Relaxed surfaces of MoB2O6 (Pmn21)

Miller indices refer to the conventional cell with roughly a = 13.6 Å, b = 3.8 Å, c = 4.3 Å. A slab's termination, or an adsorbate's site, needn't be the most stable one. Unless it was free, the lattice is the bulk crystal's, which may come from another functional.

A (010) slab (12 B, 6 Mo and 36 O atoms), relaxed in r2SCAN:
54
Lattice="4.2706 0 0 0 13.1954 0 0 0 28.6431" pbc="T T F"
O 2.091 6.598 7.075
Mo 1.893 6.598 8.734
O 0.189 6.598 8.946
O 2.31 4.779 9.145
O 2.31 8.416 9.145
B 2.806 3.859 9.973
B 2.806 9.337 9.973
O 4.161 3.794 10.205
O 4.161 9.402 10.205
B 0.685 2.784 10.606
O 2.035 2.881 10.579
O 2.035 10.315 10.579
B 0.685 10.411 10.606
O 0.166 1.57 11.045
O 0.166 11.625 11.045
O 2.174 6.598 11.108
O 2.31 0 11.839
Mo 4.008 0 11.88
Mo 1.941 6.598 12.8
O 0.243 6.598 12.98
O 2.352 4.788 13.141
O 2.352 8.408 13.141
O 0.118 0 13.561
B 2.854 3.808 13.93
B 2.854 9.388 13.93
O 4.213 3.667 14.004
O 4.213 9.529 14.004
O 2.078 2.931 14.639
O 2.078 10.265 14.639
B 0.719 2.79 14.713
B 0.719 10.406 14.713
O 2.254 6.598 15.082
O 0.216 1.81 15.502
O 0.216 11.385 15.502
O 2.378 0 15.664
Mo 4.076 0 15.843
O 0.174 6.598 16.804
Mo 1.873 6.598 16.763
O 0.039 0 17.535
O 2.301 5.028 17.599
O 2.301 8.168 17.599
B 2.82 3.813 18.037
B 2.82 9.382 18.037
O 4.17 3.717 18.064
O 4.17 9.478 18.064
O 2.026 2.804 18.438
O 2.026 10.391 18.438
B 0.671 2.739 18.67
B 0.671 10.456 18.67
O 0.174 1.819 19.498
O 0.174 11.377 19.498
O 2.324 0 19.697
Mo 4.029 0 19.909
O 4.227 0 21.568
